Relaxed surfaces of B2N8Zn9 (P213)

Miller indices refer to the conventional cell with roughly a = 9.3 Å. A slab's termination, or an adsorbate's site, needn't be the most stable one. Unless it was free, the lattice is the bulk crystal's, which may come from another functional.

A (110) slab (16 B, 64 N and 72 Zn atoms), relaxed in r2SCAN with the first 56 atoms held:
152
Lattice="9.2987 0 0 0 13.1503 0 0 0 27.2686" pbc="T T F"
N 6.5 0 11.321
B 5.166 9.863 11.26
Zn 8.002 5.427 11.483
Zn 8.145 1.047 11.584
N 2.183 6.575 11.791
Zn 3.882 5.266 11.891
Zn 0.26 7.454 11.869
N 2.466 0.2 11.99
B 4.133 2.557 11.99
N 7.448 7.245 11.99
B 0.686 10.833 11.99
N 2.901 3.394 12.076
N 6.397 9.948 12.097
Zn 7.427 11.596 12.092
N 7.42 3.707 12.156
Zn 3.18 8.38 12.387
N 1.879 10.028 12.41
Zn 3.32 11.444 12.486
B 8.613 3.288 12.96
N 9.119 11.484 13.027
Zn 5.946 0.508 13.139
N 8.885 1.832 13.192
N 4.785 2.062 13.237
Zn 0.768 0.099 13.3
Zn 7.681 8.782 13.439
Zn 6.521 6.474 13.545
Zn 5.978 3.784 13.572
N 0.179 4.324 13.611
Zn 1.872 3.389 13.723
N 4.829 5.539 13.657
Zn 1.329 6.079 13.697
Zn 3.032 1.081 13.829
N 0.135 7.801 14.032
Zn 5.417 9.764 13.969
N 4.236 8.03 14.076
Zn 1.297 9.355 14.13
N 4.47 11.53 14.242
B 3.963 6.575 14.308
Zn 7.97 11.569 14.782
Zn 7.83 1.482 14.881
N 6.528 12.985 14.859
N 2.771 6.156 15.112
N 7.551 6.469 15.193
Zn 2.778 11.417 15.177
N 1.748 13.065 15.172
N 2.798 2.618 15.278
B 8.782 7.306 15.278
N 7.115 9.663 15.278
B 5.335 12.18 15.278
Zn 4.91 2.409 15.399
Zn 8.531 4.597 15.377
N 6.833 3.288 15.478
Zn 3.496 8.816 15.684
Zn 3.352 4.436 15.786
N 1.851 9.863 15.948
B 0.516 0 16.009
N 5.919 13.121 6.166
N 3.376 0.04 6.647
Zn 7.671 0.651 6.608
B 4.742 0.618 6.78
Zn 1.816 0.924 7.054
Zn 3.009 11.498 7.119
Zn 6.285 11.559 7.075
N 0.049 1.282 7.433
Zn 5.63 3.639 7.463
N 4.875 1.816 7.617
N 4.514 5.161 7.593
Zn 2.265 8.15 7.604
N 2.539 9.939 7.941
Zn 2.683 4.969 8.123
Zn 6.569 8.496 8.318
N 6.743 10.344 8.422
N 1.709 6.688 8.547
Zn 9.272 3.096 8.592
N 6.326 6.719 8.608
N 7.697 13.066 8.634
N 7.275 3.366 8.732
B 5.085 5.846 8.713
B 8.905 0.753 8.764
Zn 6.381 1.41 8.81
Zn 7.634 5.314 8.798
Zn 3.606 2.556 8.924
N 1.851 3.468 9.08
Zn 8.298 11.282 9.227
B 0.464 6.879 9.388
Zn 1.135 9.713 9.388
Zn 3.752 9.906 9.434
N 0.028 8.22 9.807
Zn 6.044 11.914 9.822
N 9.199 5.654 9.934
N 0.161 1.175 10.056
N 4.606 5.722 10.11
Zn 3.1 7.055 10.058
N 0.407 11.079 10.538
N 4.64 2.24 10.633
Zn 6.414 3.181 10.576
Zn 1.596 4.827 10.647
Zn 1.248 12.809 10.603
Zn 5.867 7.101 10.729
Zn 1.751 2.249 10.801
N 4.543 8.629 10.806
Zn 7.705 8.848 10.766
N 4.472 11.128 10.755
Zn 4.38 0.277 11.093
Zn 9.029 9.585 16.176
Zn 3.055 1.014 16.503
N 9.193 1.234 16.463
Zn 1.217 2.762 16.539
Zn 6.4 7.613 16.467
N 9.121 11.885 16.514
Zn 6.245 5.036 16.621
N 9.289 7.623 16.636
Zn 1.765 6.682 16.693
Zn 5.898 10.204 16.666
N 5.056 11.934 16.731
Zn 7.749 2.808 17.211
N 9.256 4.141 17.159
N 4.81 8.687 17.213
N 4.55 4.208 17.334
Zn 1.394 11.099 17.446
N 4.678 1.643 17.461
Zn 8.401 13.107 17.834
Zn 5.784 0.15 17.88
B 5.113 2.984 17.881
Zn 3.649 11.731 18.042
N 6.5 6.395 18.188
Zn 8.255 7.306 18.344
Zn 2.985 4.549 18.471
N 2.626 6.497 18.537
Zn 1.731 8.453 18.459
B 4.255 9.109 18.505
B 0.436 4.017 18.555
N 3.047 9.947 18.635
N 1.677 3.144 18.66
N 6.358 3.175 18.721
Zn 4.623 6.767 18.677
N 2.093 12.669 18.846
Zn 1.92 1.367 18.95
Zn 7.333 4.894 19.145
N 7.188 13.074 19.328
Zn 6.915 1.713 19.664
N 9.163 4.702 19.676
N 0.225 8.047 19.652
Zn 0.981 6.224 19.805
N 4.699 8.581 19.836
Zn 7.658 11.515 20.15
Zn 6.466 8.939 20.215
Zn 1.636 11.454 20.193
B 0.093 9.244 20.489
N 8.025 9.823 20.622
Zn 3.022 9.211 20.661
N 1.269 9.892 21.103

A (100) slab (16 B, 64 N and 72 Zn atoms), relaxed in r2SCAN with the first 78 atoms held:
152
Lattice="9.2987 0 0 0 9.2987 0 0 0 32.255" pbc="T T F"
N 2.183 2.183 11.337
N 7.115 6.833 11.619
Zn 8.002 1.154 11.931
N 4.236 4.829 11.924
Zn 1.618 0.26 12.014
N 1.851 7.448 11.952
N 0.135 4.635 12.055
Zn 9.038 7.51 12.185
Zn 3.882 1.329 12.334
Zn 3.496 6.521 12.506
Zn 6.118 8.531 12.474
Zn 6.521 3.352 12.649
Zn 1.329 3.18 13.035
B 3.963 3.963 13.117
B 8.782 5.166 13.286
N 4.829 2.771 13.389
Zn 6.438 6.267 13.542
N 7.42 0.413 13.624
N 4.664 7.551 13.667
N 2.901 0.135 13.788
N 7.551 4.514 13.817
N 0.015 6.397 13.938
N 2.771 4.236 13.982
Zn 1.789 7.681 14.063
N 0.179 1.879 14.216
B 4.133 8.782 14.319
B 8.613 0.686 14.489
Zn 5.978 1.469 14.57
Zn 1.872 1.297 14.956
Zn 1.469 5.417 15.132
Zn 8.145 7.427 15.1
Zn 8.531 3.32 15.272
Zn 4.389 6.438 15.42
N 4.785 0.015 15.551
Zn 6.267 4.389 15.592
Zn 3.352 3.496 15.674
N 6.5 6.5 15.654
N 8.885 9.119 15.682
N 2.466 7.115 15.986
N 6.833 2.466 16.269
N 2.798 1.851 16.601
N 0.413 4.47 16.573
Zn 5.946 8.145 16.581
N 4.514 4.664 16.704
Zn 3.032 9.038 16.663
Zn 4.91 1.789 16.835
Zn 0.768 7.97 16.983
Zn 7.83 0.768 17.123
Zn 1.154 2.778 17.155
Zn 7.427 5.946 17.299
Zn 3.32 6.118 17.685
B 0.686 5.335 17.766
B 5.166 4.133 17.936
N 9.119 6.528 18.039
Zn 7.51 3.032 18.192
N 9.284 1.748 18.317
N 6.528 8.885 18.273
N 1.748 9.163 18.438
N 6.397 4.785 18.467
N 4.635 2.901 18.588
N 1.879 5.063 18.631
Zn 2.861 1.618 18.713
N 4.47 7.42 18.866
B 0.516 0.516 18.969
B 5.335 8.613 19.138
Zn 7.97 7.83 19.22
Zn 2.778 8.002 19.606
Zn 5.803 1.872 19.749
Zn 3.18 3.882 19.781
Zn 5.417 5.978 19.921
Zn 0.26 2.861 20.07
Zn 7.681 4.91 20.241
N 9.163 9.284 20.2
N 5.063 0.179 20.331
N 7.448 2.798 20.303
Zn 1.297 5.803 20.324
N 2.183 2.183 20.636
N 7.115 6.833 20.918
N 6.236 2.05 6.76
Zn 7.456 3.386 6.953
Zn 4.502 2.407 7.326
Zn 2.951 9.124 7.349
N 2.74 1.742 7.546
Zn 0.911 2.236 7.462
N 4.806 5.29 7.577
N 8.854 6.333 7.558
Zn 4.367 7.184 7.724
Zn 7.041 0.698 7.821
N 9.089 3.797 7.787
Zn 3.047 4.89 8.15
B 0.212 5.159 8.065
Zn 7.075 6.637 8.109
Zn 0.971 7.435 8.062
N 8.912 1.023 8.521
B 5.435 4.572 8.686
N 6.322 8.443 8.757
N 1.446 5.441 8.928
N 1.575 8.916 9.126
N 4.701 3.366 9.186
N 6.613 5.104 9.306
Zn 8.423 2.729 9.379
B 0.278 0.196 9.496
Zn 2.406 1.55 9.485
B 5.265 8.527 9.831
N 4.408 7.372 9.864
Zn 5.717 2.029 10.156
Zn 7.58 8.163 10.211
Zn 2.68 7.893 10.267
Zn 3.408 3.606 10.648
Zn 7.832 4.744 10.832
Zn 5.472 5.94 10.75
N 5.246 0.278 10.894
Zn 1.281 5.625 10.877
N 9.096 9.24 10.889
N 7.347 2.73 10.981
N 1.952 7.379 21.274
Zn 1.467 0.095 21.423
Zn 8.018 0.975 21.378
N 0.202 4.59 21.366
N 4.052 4.927 21.361
Zn 3.827 1.291 21.505
Zn 5.89 8.255 21.607
Zn 6.619 3.244 21.988
Zn 1.719 3.514 22.044
Zn 3.582 6.678 22.099
N 4.891 2.723 22.391
B 4.034 3.877 22.424
B 9.021 4.845 22.759
Zn 6.893 6.199 22.77
N 2.686 0.455 22.949
Zn 0.875 7.379 22.876
N 7.724 4.267 23.129
N 4.598 8.015 23.069
N 7.853 0.792 23.327
N 2.977 3.794 23.498
B 3.864 9.222 23.569
N 0.386 5.672 23.734
Zn 6.252 0.241 24.105
Zn 2.224 1.988 24.146
B 9.086 0.51 24.19
Zn 8.328 2.786 24.193
Zn 2.258 5.348 24.434
Zn 4.932 2.535 24.531
N 0.21 8.446 24.468
N 4.493 0.641 24.678
N 0.445 1.684 24.697
N 6.559 6.392 24.709
Zn 8.388 6.885 24.793
Zn 6.347 4.475 24.906
Zn 4.797 7.056 24.929
Zn 1.842 8.035 25.302
N 3.062 6.699 25.495

A (111) slab (16 B, 64 N and 72 Zn atoms), relaxed in r2SCAN with the first 63 atoms held:
152
Lattice="13.1503 0 0 6.5752 11.3885 0 0 0 24.4794" pbc="T T F"
N 7.822 2.978 10.328
N 5.243 3.126 10.328
B 6.575 3.796 10.3
N 6.661 5.285 10.328
N 12.01 3.039 10.501
N 17.664 8.881 10.501
N 9.777 10.856 10.501
Zn 7.724 1.132 10.926
Zn 3.694 4.134 10.926
Zn 8.308 6.123 10.926
N 13.569 6.154 10.87
B 13.15 7.592 10.901
N 11.695 7.948 10.87
N 14.186 8.675 10.87
N 5.905 0.387 11.021
N 9.863 4.921 11.021
N 3.957 6.081 11.021
Zn 1.555 0.311 11.092
N 9.444 0.269 11.14
Zn 12.103 1.191 11.092
N 2.086 3.076 11.14
N 8.196 8.044 11.14
Zn 6.067 9.886 11.092
Zn 13.547 4.14 11.464
Zn 9.962 8.975 11.464
Zn 15.942 9.662 11.464
Zn 15.289 6.24 11.755
Zn 10.91 6.416 11.755
Zn 13.252 10.121 11.755
Zn 5.696 2.181 12.141
Zn 8.414 3.843 12.141
Zn 5.616 5.365 12.141
Zn 11.191 3.913 12.339
Zn 17.317 7.735 12.339
Zn 10.944 11.129 12.339
B 9.863 0.778 12.485
B 2.318 2.458 12.485
B 7.545 8.152 12.485
N 11.318 0.867 12.832
N 1.667 1.154 12.832
N 6.741 9.368 12.832
N 6.575 3.796 13.187
N 8.827 1.109 13.516
N 3.122 3.19 13.516
N 12.951 3.911 13.513
N 7.777 7.09 13.516
N 16.438 9.26 13.513
N 10.062 9.606 13.513
Zn 13.051 1.769 13.602
Zn 18.243 10.418 13.602
Zn 8.157 10.59 13.602
N 15.192 6.291 13.695
N 11.003 6.475 13.695
N 13.256 10.011 13.695
N 5.349 0.83 13.834
N 9.757 4.218 13.834
N 4.619 6.341 13.834
Zn 13.029 5.989 13.906
Zn 14.599 8.289 13.906
Zn 11.822 8.499 13.906
Zn 7.071 1.998 14.25
Zn 4.77 4.266 14.25
Zn 7.884 5.125 14.25
Zn 3.684 0.012 7.33
N 6.674 1.802 7.279
Zn 11.298 3.185 7.33
N 4.798 4.707 7.279
N 8.253 4.879 7.279
Zn 4.744 8.192 7.33
Zn 5.016 2.769 7.573
Zn 8.244 2.959 7.573
Zn 6.466 5.66 7.573
B 7.157 0.635 7.685
B 3.547 4.873 7.685
B 9.022 5.88 7.685
N 13.15 7.592 7.651
Zn 13.602 5.794 8.025
Zn 11.367 8.1 8.025
Zn 14.481 8.883 8.025
N 3.371 1.723 8.17
N 9.973 2.058 8.17
N 15.46 4.95 8.249
N 9.708 6.913 8.249
N 6.381 7.608 8.17
N 14.283 10.913 8.249
N 13.204 2.306 8.265
N 8.546 10.189 8.265
N 17.702 10.282 8.265
N 12.143 4.542 8.438
N 16.296 8.246 8.438
N 11.012 9.99 8.438
Zn 1.354 0.756 8.474
Zn 11.819 0.795 8.474
Zn 6.553 9.838 8.474
Zn 9.47 0.204 8.954
Zn 2.017 3.085 8.954
Zn 8.238 8.099 8.954
B 12.529 3.305 9.167
B 17.174 9.198 9.167
B 9.748 10.274 9.167
Zn 10.929 5.73 9.36
Zn 15.874 6.6 9.36
Zn 12.648 10.447 9.36
Zn 4.475 1.299 9.824
Zn 9.788 3.226 9.824
Zn 5.463 6.864 9.824
N 0 0 10.001
Zn 14.821 4.302 14.323
Zn 9.466 7.79 14.323
Zn 15.164 10.684 14.323
Zn 3.679 1.62 14.443
Zn 9.907 2.376 14.443
Zn 6.139 7.392 14.443
B 10.719 5.223 14.455
B 16.417 6.672 14.455
B 12.314 10.882 14.455
B 0 0 15.697
N 13.17 1.494 15.783
Zn 11.848 3.116 15.849
N 11.276 4.966 15.816
N 16.362 7.282 15.816
N 13.15 7.592 15.832
Zn 17.678 8.703 15.849
N 11.813 10.529 15.816
N 7.859 10.624 15.783
N 18.422 10.658 15.783
Zn 9.925 10.958 15.849
N 6.991 2.353 16.329
N 5.117 4.157 16.329
N 7.617 4.878 16.329
Zn 10.099 0.047 16.386
Zn 1.567 2.619 16.386
B 6.575 3.796 16.364
N 14.741 4.51 16.398
Zn 13.18 5.72 16.374
N 9.685 7.756 16.398
Zn 11.514 8.503 16.374
Zn 14.757 8.554 16.374
Zn 8.06 8.722 16.386
N 15.025 10.511 16.398
Zn 6.803 0.166 16.543
Zn 3.317 5.413 16.543
Zn 9.605 5.809 16.543
N 3.013 1.313 16.904
N 10.507 1.952 16.904
Zn 8.748 2.46 16.94
Zn 4.332 2.582 16.94
Zn 6.645 6.346 16.94
N 6.206 8.123 16.904
Zn 1.468 0.358 17.623
Zn 12.106 1.092 17.623
Zn 6.151 9.938 17.623
